Relaxed structures: R-3c Ti2O3(01-12) on Fm-3m Cu(110)

2 cells of Ti2O3(01-12) on 6 of Cu(110), with [2-1-10] along [1-10]; the film is strained by −0.8% and −1.8% in the plane and +1.3% along its normal. The learned potential PET-MAD placed the film on the substrate, for up to three pairs of terminations. DFT then relaxed up to 6 Å on each side of the interface, with the rest of the substrate held and the rest of the film rigid, and the same atoms of each slab alone.

The interface (60 Cu, 48 O and 32 Ti atoms), relaxed in r2SCAN+rVV10:
140
Lattice="5.0479 0 0 0 10.7081 0 0 0 40.32" pbc="T T F"
Cu 1.266 1.783 6.909
Cu 3.789 1.783 6.909
Cu 1.266 5.352 6.909
Cu 3.789 5.352 6.909
Cu 1.266 8.921 6.909
Cu 3.789 8.921 6.909
Cu 0.004 3.568 8.044
Cu 2.528 3.568 8.044
Cu 0.004 7.137 8.044
Cu 2.528 7.137 8.044
Cu 0.004 10.706 8.044
Cu 2.528 10.706 8.044
Cu 1.267 1.785 9.341
Cu 3.791 1.785 9.341
Cu 1.267 5.354 9.341
Cu 3.791 5.354 9.341
Cu 1.267 8.924 9.341
Cu 3.791 8.924 9.341
Cu 0.001 0 10.576
Cu 2.525 0 10.576
Cu 0.001 3.569 10.576
Cu 2.525 3.569 10.576
Cu 0.001 7.139 10.576
Cu 2.525 7.139 10.576
Cu 1.262 1.785 11.815
Cu 3.786 1.785 11.815
Cu 1.262 5.354 11.815
Cu 3.786 5.354 11.815
Cu 1.262 8.924 11.815
Cu 3.786 8.924 11.815
Cu 2.524 0.013 13.086
Cu 5.046 0.01 13.063
Cu 0.003 3.565 13.07
Cu 2.525 3.565 13.09
Cu 2.523 7.129 13.083
Cu 5.045 7.129 13.062
Cu 3.788 1.803 14.35
Cu 1.261 5.337 14.341
Cu 3.788 5.328 14.339
Cu 1.258 8.923 14.313
Cu 3.783 8.93 14.319
Cu 1.265 1.796 14.354
Cu 0.001 0.024 15.544
Cu 5.037 7.121 15.539
Cu 2.524 0.016 15.589
Cu 0.011 3.561 15.59
Cu 2.513 3.569 15.635
Cu 2.535 7.114 15.579
Cu 1.272 8.902 16.78
Cu 3.823 8.915 16.822
Cu 3.749 1.77 16.908
Cu 1.249 5.403 16.907
Cu 3.797 5.358 16.907
Cu 1.244 1.75 16.989
Cu 4.981 3.549 18.027
Cu 0.071 7.2 18.022
Cu 2.597 7.225 18.032
Cu 2.522 10.573 18.037
Cu 5.038 10.637 17.999
Cu 2.428 3.62 18.091
Ti 3.994 9.158 19.937
Ti 1.222 1.185 19.966
O 2.154 4.665 19.979
O 2.953 7.422 19.992
O 2.285 10.102 20.03
O 2.934 1.988 20.084
Ti 1.302 6.423 20.197
Ti 3.83 3.771 20.319
O 0.357 2.622 21.041
O 0.347 8.053 21.03
O 4.896 10.692 20.965
O 4.784 5.356 21.057
Ti 3.81 1.488 21.747
Ti 3.785 6.914 21.748
Ti 1.417 9.566 21.723
Ti 1.351 4.196 21.76
O 2.082 6.054 22.224
O 2.135 0.672 22.316
O 3.089 3.358 22.261
O 3.05 8.722 22.28
O 4.633 1.533 23.615
O 0.545 4.217 23.615
O 4.621 6.904 23.595
O 0.547 9.585 23.581
Ti 1.316 0.691 24.067
Ti 3.862 3.37 24.069
Ti 1.308 6.058 24.058
Ti 3.868 8.735 24.063
O 2.26 2.282 24.799
O 2.913 4.963 24.789
O 2.26 7.635 24.8
O 2.919 10.306 24.817
Ti 3.856 1.206 25.505
Ti 1.317 3.883 25.502
Ti 3.856 6.56 25.505
Ti 1.317 9.237 25.502
O 0.545 0.351 25.964
O 4.632 3.025 25.96
O 0.545 5.705 25.964
O 4.632 8.379 25.96
O 3.068 1.155 27.354
O 2.105 3.833 27.354
O 3.068 6.509 27.354
O 2.105 9.187 27.354
Ti 1.331 0.299 27.812
Ti 3.841 2.977 27.81
Ti 1.331 5.653 27.812
Ti 3.841 8.331 27.81
O 0.393 1.919 28.544
O 4.78 4.598 28.54
O 0.393 7.274 28.544
O 4.78 9.952 28.54
Ti 3.812 0.836 29.231
Ti 1.361 3.513 29.232
Ti 3.812 6.19 29.231
Ti 1.361 8.867 29.232
O 3.079 2.663 29.728
O 2.097 5.336 29.726
O 3.079 8.017 29.728
O 2.097 10.69 29.726
O 4.623 0.728 31.059
O 0.554 3.405 31.061
O 4.623 6.082 31.059
O 0.554 8.759 31.061
Ti 3.867 2.529 31.62
Ti 1.306 5.209 31.629
Ti 3.867 7.883 31.62
Ti 1.306 10.563 31.629
O 2.292 1.414 32.376
O 2.89 4.091 32.373
O 2.292 6.768 32.376
O 2.89 9.445 32.373
Ti 4.051 0.268 32.889
Ti 1.135 2.95 32.882
Ti 4.051 5.622 32.889
Ti 1.135 8.304 32.882
O 4.651 1.974 33.449
O 4.651 7.328 33.449
O 0.535 4.651 33.466
O 0.535 10.005 33.466

The strained slab of R-3c Ti2O3(01-12) alone (48 O and 32 Ti atoms), relaxed in r2SCAN+rVV10:
80
Lattice="5.0479 0 0 0 10.7081 0 0 0 26.88" pbc="T T F"
O 3.041 2.018 6.652
O 2.14 4.695 6.658
O 3.041 7.372 6.653
O 2.14 10.049 6.657
Ti 1.494 1.066 7.201
Ti 3.688 3.742 7.2
Ti 1.494 6.421 7.201
Ti 3.688 9.096 7.2
O 0.391 2.645 7.715
O 4.79 5.322 7.714
O 0.391 7.999 7.715
O 4.79 10.677 7.714
Ti 3.854 1.548 8.477
Ti 1.324 4.226 8.479
Ti 3.854 6.902 8.477
Ti 1.324 9.58 8.479
O 2.126 0.657 9.028
O 3.055 3.336 9.026
O 2.126 6.011 9.027
O 3.055 8.69 9.026
O 4.635 1.502 10.378
O 0.543 4.18 10.377
O 4.635 6.856 10.378
O 0.543 9.533 10.377
Ti 1.301 0.643 10.867
Ti 3.877 3.319 10.867
Ti 1.301 5.998 10.868
Ti 3.877 8.674 10.867
O 2.26 2.238 11.567
O 2.92 4.915 11.568
O 2.26 7.592 11.567
O 2.919 10.269 11.568
Ti 3.858 1.166 12.283
Ti 1.32 3.843 12.28
Ti 3.858 6.52 12.283
Ti 1.32 9.197 12.28
O 0.547 0.311 12.742
O 4.634 2.985 12.738
O 0.547 5.665 12.742
O 4.634 8.339 12.738
O 3.071 1.115 14.132
O 2.107 3.793 14.132
O 3.071 6.469 14.132
O 2.107 9.147 14.132
Ti 1.334 0.259 14.59
Ti 3.844 2.937 14.588
Ti 1.334 5.613 14.59
Ti 3.844 8.291 14.588
O 0.395 1.88 15.322
O 4.783 4.558 15.318
O 0.395 7.234 15.322
O 4.783 9.912 15.318
Ti 3.814 0.796 16.009
Ti 1.363 3.474 16.01
Ti 3.814 6.15 16.009
Ti 1.363 8.828 16.01
O 3.082 2.623 16.506
O 2.099 5.296 16.504
O 3.082 7.977 16.506
O 2.099 10.65 16.504
O 4.626 0.689 17.837
O 0.557 3.365 17.839
O 4.626 6.043 17.837
O 0.557 8.719 17.839
Ti 3.87 2.489 18.398
Ti 1.309 5.17 18.407
Ti 3.87 7.843 18.398
Ti 1.309 10.524 18.407
O 2.294 1.374 19.154
O 2.893 4.051 19.151
O 2.294 6.728 19.154
O 2.893 9.405 19.151
Ti 4.054 0.228 19.666
Ti 1.137 2.91 19.66
Ti 4.054 5.582 19.666
Ti 1.137 8.264 19.66
O 4.654 1.934 20.227
O 0.537 4.612 20.244
O 4.654 7.288 20.227
O 0.537 9.966 20.244
